Relaxed crystal structures

PbSn4O10 (P42/mnm), relaxed in r2SCAN+rVV10:
{"group": "P4_2/mnm", "cell": {"a": 4.785, "c": 16.195}, "sites": [["Pb", "2a", 0, 0, 0], ["Sn", "4e", 0, 0, 0.2017], ["Sn", "4e", 0, 0, 0.3983], ["O", "4f", 0.3144, 0.3144, 0], ["O", "8j", 0.3054, 0.3054, 0.2002], ["O", "8j", 0.3024, 0.3024, 0.3951]]}

PbSn3O8 (C2/c), relaxed in r2SCAN+rVV10:
{"group": "C2/c", "cell": {"a": 9.581, "b": 11.555, "c": 5.282, "beta": 89.07}, "sites": [["Pb", "4e", 0, 0.3432, 0.25], ["Sn", "4e", 0, 0.8303, 0.25], ["Sn", "8f", 0.2577, 0.583, 0.2576], ["O", "8f", 0.1399, 0.4542, 0.4431], ["O", "8f", 0.1325, 0.9449, 0.4149], ["O", "8f", 0.1148, 0.1955, 0.4235], ["O", "8f", 0.1196, 0.698, 0.4119]]}

CrSn4O11 (P-1), relaxed in r2SCAN+rVV10:
{"group": "P-1", "cell": {"a": 5.724, "b": 4.75, "c": 15.356, "alpha": 99.85, "beta": 92.93, "gamma": 91.22}, "sites": [["Sn", "2i", 0.8553, 0.0504, 0.086], ["Sn", "2i", 0.3589, 0.5548, 0.0898], ["Sn", "2i", 0.5805, 0.1485, 0.2621], ["Sn", "2i", 0.0482, 0.6405, 0.2638], ["Cr", "2i", 0.2802, 0.1938, 0.4075], ["O", "2i", 0.64, 0.7103, 0.033], ["O", "2i", 0.1386, 0.8253, 0.0357], ["O", "2i", 0.0778, 0.3823, 0.1422], ["O", "2i", 0.5718, 0.2681, 0.1388], ["O", "2i", 0.3496, 0.8143, 0.2146], ["O", "2i", 0.8473, 0.9128, 0.2062], ["O", "2i", 0.7888, 0.4666, 0.3161], ["O", "2i", 0.2881, 0.3851, 0.3193], ["O", "2i", 0.074, 0.9383, 0.3811], ["O", "2i", 0.5404, 1.0555, 0.3963], ["O", "2i", 0.2464, 0.3751, 0.4999]]}

PbSn9O20 (P2/m), relaxed in r2SCAN+rVV10:
{"group": "P2/m", "cell": {"a": 10.663, "b": 3.215, "c": 10.66, "beta": 89.98}, "sites": [["Pb", "1a", 0, 0, 0], ["Sn", "1h", 0.5, 0.5, 0.5], ["Sn", "2m", 0.3969, 0, 0.7978], ["Sn", "2m", 0.2021, 0, 0.3972], ["Sn", "2n", 0.3061, 0.5, 0.0999], ["Sn", "2n", 0.1, 0.5, 0.6937], ["O", "2m", 0.1917, 0, 0.0632], ["O", "2m", 0.5785, 0, 0.861], ["O", "2m", 0.983, 0, 0.6575], ["O", "2m", 0.3845, 0, 0.46], ["O", "2m", 0.7844, 0, 0.2661], ["O", "2n", 0.9593, 0.5, 0.1243], ["O", "2n", 0.3601, 0.5, 0.9145], ["O", "2n", 0.7584, 0.5, 0.7177], ["O", "2n", 0.1631, 0.5, 0.513], ["O", "2n", 0.5629, 0.5, 0.3178]]}

PbSn3O8 (P-3m1), relaxed in r2SCAN+rVV10:
{"group": "P-3m1", "cell": {"a": 6.463, "c": 4.465}, "sites": [["Pb", "1a", 0, 0, 0], ["Sn", "3e", 0.5, 0, 0], ["O", "6i", 0.1726, 0.8274, 0.2256], ["O", "2d", "1/3", "2/3", 0.7797]]}

PdSn3O8 (Cmmm), relaxed in r2SCAN+rVV10:
{"group": "Cmmm", "cell": {"a": 6.617, "b": 6.644, "c": 6.361}, "sites": [["Pd", "2a", 0, 0, 0], ["Sn", "2d", 0, 0, 0.5], ["Sn", "4l", 0, 0.5, 0.2466], ["O", "4g", 0.301, 0, 0], ["O", "4h", 0.3079, 0, 0.5], ["O", "8n", 0, 0.1906, 0.2448]]}

PbSn9O20 (Cmmm), relaxed in r2SCAN+rVV10:
{"group": "Cmmm", "cell": {"a": 6.741, "b": 6.734, "c": 16.098}, "sites": [["Pb", "2a", 0, 0, 0], ["Sn", "4k", 0, 0, 0.2033], ["Sn", "4k", 0, 0, 0.4011], ["Sn", "4l", 0, 0.5, 0.1028], ["Sn", "4l", 0, 0.5, 0.3016], ["Sn", "2c", 0.5, 0, 0.5], ["O", "4g", 0.3145, 0, 0], ["O", "8o", 0.3055, 0, 0.2024], ["O", "8o", 0.3058, 0, 0.4008], ["O", "8n", 0, 0.1976, 0.1058], ["O", "8n", 0, 0.1944, 0.3021], ["O", "4j", 0, 0.1943, 0.5]]}

PbSn9O20 (P2/c), relaxed in r2SCAN+rVV10:
{"group": "P2/c", "cell": {"a": 23.763, "b": 5.746, "c": 5.246, "beta": 89.57}, "sites": [["Pb", "2e", 0, 0.1867, 0.25], ["Sn", "4g", 0.1042, 0.6678, 0.2643], ["Sn", "4g", 0.2033, 0.1647, 0.2598], ["Sn", "4g", 0.3022, 0.6645, 0.2567], ["Sn", "4g", 0.4011, 0.1645, 0.2534], ["Sn", "2f", 0.5, 0.6645, 0.25], ["O", "4g", 0.057, 0.4086, 0.4485], ["O", "4g", 0.0499, 0.8976, 0.4216], ["O", "4g", 0.1577, 1.1071, 0.5892], ["O", "4g", 0.1494, 0.6088, 0.5939], ["O", "4g", 0.2565, 0.3929, 0.4298], ["O", "4g", 0.2489, 0.8925, 0.4295], ["O", "4g", 0.3555, 1.1074, 0.5836], ["O", "4g", 0.3478, 0.6075, 0.5839], ["O", "4g", 0.4544, 0.3926, 0.4229], ["O", "4g", 0.4467, 0.8926, 0.4231]]}
